Relaxed surfaces of BAlO3 (R-3c)

Miller indices refer to the conventional cell with roughly a = 4.5 Å, c = 13.7 Å. A slab's termination, or an adsorbate's site, needn't be the most stable one. Unless it was free, the lattice is the bulk crystal's, which may come from another functional.

A (10-14) slab (8 Al, 8 B and 24 O atoms), relaxed in r2SCAN:
40
Lattice="4.4649 0 0 0 6.899 0 0 0 23.2134" pbc="T T F"
O 0.791 1.338 6.972
O 3.674 4.788 6.972
B 0.065 2.243 7.634
O 3.126 2.258 7.625
O 1.339 5.708 7.625
B 4.4 5.693 7.634
Al 2.148 0.568 7.865
Al 2.317 4.017 7.865
O 0.724 3.178 8.486
O 3.741 6.627 8.486
O 1.529 0.816 9.587
O 2.935 4.265 9.587
O 3.607 1.719 10.305
Al 0.027 3.429 10.287
O 0.858 5.168 10.305
Al 4.438 6.879 10.287
B 2.231 1.722 10.354
B 2.234 5.171 10.354
O 1.549 2.624 11.127
O 2.916 6.074 11.127
O 0.683 0.266 12.086
O 3.782 3.715 12.086
B 0.001 1.168 12.859
O 3.091 1.171 12.909
Al 2.259 2.91 12.926
O 1.374 4.62 12.909
B 4.464 4.617 12.859
Al 2.206 6.36 12.926
O 0.703 2.074 13.627
O 3.762 5.523 13.627
O 2.956 3.161 14.727
O 1.509 6.611 14.727
Al 0.085 2.322 15.349
Al 4.38 5.772 15.349
B 2.168 0.646 15.579
O 3.571 0.631 15.588
O 0.894 4.081 15.588
B 2.297 4.096 15.579
O 1.442 1.551 16.241
O 3.023 5.001 16.241

A (10-14) slab with OH added as an adsorbate (16 Al, 16 B, 1 H and 49 O atoms, net moment 1 μB), relaxed in r2SCAN with the first 40 atoms held:
82
Lattice="4.4649 6.899 0 -4.4649 6.899 0 0 0 23.2134" pbc="T T F"
O 0.791 1.338 5.722
O -0.791 4.788 5.722
O 0.791 8.237 5.722
O -0.791 11.687 5.722
B 0.065 2.243 6.384
O -1.339 2.258 6.375
O -3.126 5.708 6.375
B -0.065 5.693 6.384
O 1.339 5.708 6.375
B 0.065 9.142 6.384
O -1.339 9.157 6.375
B -0.065 12.592 6.384
Al -2.148 4.017 6.615
Al 2.317 4.017 6.615
Al -2.317 7.467 6.615
Al 2.148 7.467 6.615
O 0.724 3.178 7.236
O -0.724 6.627 7.236
O 3.741 6.627 7.236
O 0.724 10.077 7.236
O -1.529 4.265 8.337
O -2.935 7.715 8.337
O 1.529 7.715 8.337
O -1.529 11.164 8.337
Al 0.027 3.429 9.037
Al -0.027 6.879 9.037
Al 4.438 6.879 9.037
Al 0.027 10.328 9.037
O -0.858 1.719 9.055
B -2.231 5.171 9.104
O 0.858 5.168 9.055
B 2.234 5.171 9.104
B -2.234 8.621 9.104
O -0.858 8.618 9.055
B 2.231 8.621 9.104
O 0.858 12.067 9.055
O 1.549 2.624 9.877
O -1.549 6.074 9.877
O 2.916 6.074 9.877
O 1.549 9.523 9.877
O -3.778 7.152 10.833
O 0.677 7.163 10.827
O -0.686 10.617 10.833
O -0.684 3.73 10.855
B 0.001 1.156 11.595
B -0.003 8.064 11.602
B -0.002 11.517 11.606
B -0.005 4.627 11.652
O 1.376 4.618 11.666
Al -2.237 6.348 11.694
Al 2.194 6.36 11.672
O -1.378 8.068 11.658
O 3.092 8.068 11.651
Al -2.217 9.807 11.653
Al 2.261 9.813 11.669
O 1.372 11.522 11.661
O 0.701 2.059 12.367
O -0.689 5.527 12.436
O 0.695 8.979 12.359
O -0.71 12.416 12.382
O 1.524 6.634 13.436
O -1.536 3.16 13.468
O -2.957 6.612 13.487
O -1.505 10.049 13.464
Al 0.055 2.288 14.073
Al 0.082 9.21 14.078
Al -0.09 12.68 14.081
O 0.867 3.991 14.288
B 2.244 4.026 14.292
B -2.189 4.092 14.327
Al -0.03 5.798 14.258
B -2.304 7.552 14.338
B 2.161 7.555 14.301
O 0.857 10.997 14.336
O 3.569 7.504 14.351
O -0.906 7.558 14.357
O 1.462 8.493 14.942
O 2.958 4.949 14.998
O -1.466 4.973 15.016
O -3.047 8.447 15
O 0.972 5.979 15.904
H 0.878 5.179 16.442

A (10-14) slab (16 Al, 16 B and 48 O atoms), relaxed in HSE06+D4 with the first 40 atoms held:
80
Lattice="4.4649 6.899 0 -4.4649 6.899 0 0 0 23.2134" pbc="T T F"
O 0.791 1.338 5.722
O -0.791 4.788 5.722
O 0.791 8.237 5.722
O -0.791 11.687 5.722
B 0.065 2.243 6.384
O -1.339 2.258 6.375
O -3.126 5.708 6.375
B -0.065 5.693 6.384
O 1.339 5.708 6.375
B 0.065 9.142 6.384
O -1.339 9.157 6.375
B -0.065 12.592 6.384
Al -2.148 4.017 6.615
Al 2.317 4.017 6.615
Al -2.317 7.467 6.615
Al 2.148 7.467 6.615
O 0.724 3.178 7.236
O -0.724 6.627 7.236
O 3.741 6.627 7.236
O 0.724 10.077 7.236
O -1.529 4.265 8.337
O -2.935 7.715 8.337
O 1.529 7.715 8.337
O -1.529 11.164 8.337
Al 0.027 3.429 9.037
Al -0.027 6.879 9.037
Al 4.438 6.879 9.037
Al 0.027 10.328 9.037
O -0.858 1.719 9.055
B -2.231 5.171 9.104
O 0.858 5.168 9.055
B 2.234 5.171 9.104
B -2.234 8.621 9.104
O -0.858 8.618 9.055
B 2.231 8.621 9.104
O 0.858 12.067 9.055
O 1.549 2.624 9.877
O -1.549 6.074 9.877
O 2.916 6.074 9.877
O 1.549 9.523 9.877
O -0.682 3.717 10.817
O -3.783 7.166 10.817
O 0.682 7.166 10.817
O -0.682 10.616 10.817
B -0.001 1.171 11.581
B 0.001 4.62 11.581
O 1.373 4.623 11.633
O -1.373 8.072 11.633
B -0.001 8.07 11.581
O 3.092 8.072 11.633
B 0.001 11.519 11.581
O 1.373 11.522 11.633
Al -2.26 6.362 11.651
Al 2.205 6.362 11.651
Al -2.205 9.812 11.651
Al 2.26 9.812 11.651
O 0.701 2.076 12.341
O -0.701 5.526 12.341
O 0.701 8.975 12.341
O -0.701 12.425 12.341
O -1.51 3.165 13.437
O -2.955 6.614 13.437
O 1.51 6.614 13.437
O -1.51 10.064 13.437
Al 0.085 2.327 14.05
Al -0.085 5.777 14.05
Al 0.085 9.226 14.05
Al -0.085 12.676 14.05
B -2.169 4.101 14.28
O 0.897 4.085 14.29
B 2.296 4.101 14.28
O -0.897 7.535 14.29
O 3.568 7.535 14.29
B -2.296 7.551 14.28
B 2.169 7.551 14.28
O 0.897 10.984 14.29
O -1.439 5.003 14.938
O 3.026 5.003 14.938
O -3.026 8.453 14.938
O 1.439 8.453 14.938

A (10-14) slab with OH added as an adsorbate (16 Al, 16 B, 1 H and 49 O atoms, net moment 1 μB), relaxed in HSE06+D4 with the first 40 atoms held:
82
Lattice="4.4649 6.899 0 -4.4649 6.899 0 0 0 23.2134" pbc="T T F"
O 0.791 1.338 5.722
O -0.791 4.788 5.722
O 0.791 8.237 5.722
O -0.791 11.687 5.722
B 0.065 2.243 6.384
O -1.339 2.258 6.375
O -3.126 5.708 6.375
B -0.065 5.693 6.384
O 1.339 5.708 6.375
B 0.065 9.142 6.384
O -1.339 9.157 6.375
B -0.065 12.592 6.384
Al -2.148 4.017 6.615
Al 2.317 4.017 6.615
Al -2.317 7.467 6.615
Al 2.148 7.467 6.615
O 0.724 3.178 7.236
O -0.724 6.627 7.236
O 3.741 6.627 7.236
O 0.724 10.077 7.236
O -1.529 4.265 8.337
O -2.935 7.715 8.337
O 1.529 7.715 8.337
O -1.529 11.164 8.337
Al 0.027 3.429 9.037
Al -0.027 6.879 9.037
Al 4.438 6.879 9.037
Al 0.027 10.328 9.037
O -0.858 1.719 9.055
B -2.231 5.171 9.104
O 0.858 5.168 9.055
B 2.234 5.171 9.104
B -2.234 8.621 9.104
O -0.858 8.618 9.055
B 2.231 8.621 9.104
O 0.858 12.067 9.055
O 1.549 2.624 9.877
O -1.549 6.074 9.877
O 2.916 6.074 9.877
O 1.549 9.523 9.877
O -0.683 3.73 10.835
O -3.78 7.152 10.815
O 0.676 7.164 10.809
O -0.684 10.618 10.815
B 0 1.158 11.57
B -0.003 4.627 11.622
O 1.374 4.619 11.64
Al 2.195 6.361 11.646
O -1.375 8.068 11.634
B -0.004 8.065 11.576
O 3.094 8.069 11.627
Al -2.214 9.808 11.633
Al 2.262 9.814 11.647
B -0.001 11.519 11.581
O 1.369 11.523 11.637
Al -2.24 6.35 11.67
O 0.702 2.059 12.333
O 0.695 8.979 12.325
O -0.71 12.416 12.348
O -0.689 5.527 12.4
O -1.533 3.161 13.432
O -2.961 6.611 13.45
O 1.518 6.637 13.395
O -1.502 10.052 13.423
Al 0.059 2.291 14.027
Al 0.082 9.213 14.032
Al -0.099 12.676 14.042
O 0.875 3.992 14.243
B 2.252 4.035 14.244
Al -0.038 5.796 14.191
B -2.187 4.096 14.283
O 3.564 7.509 14.3
B -2.306 7.551 14.29
O -0.91 7.556 14.31
B 2.16 7.559 14.25
O 0.864 10.997 14.296
O 2.951 4.963 14.946
O -3.048 8.444 14.95
O 1.457 8.489 14.895
O -1.458 4.973 14.966
O 0.992 5.966 15.867
H 0.924 5.144 16.374
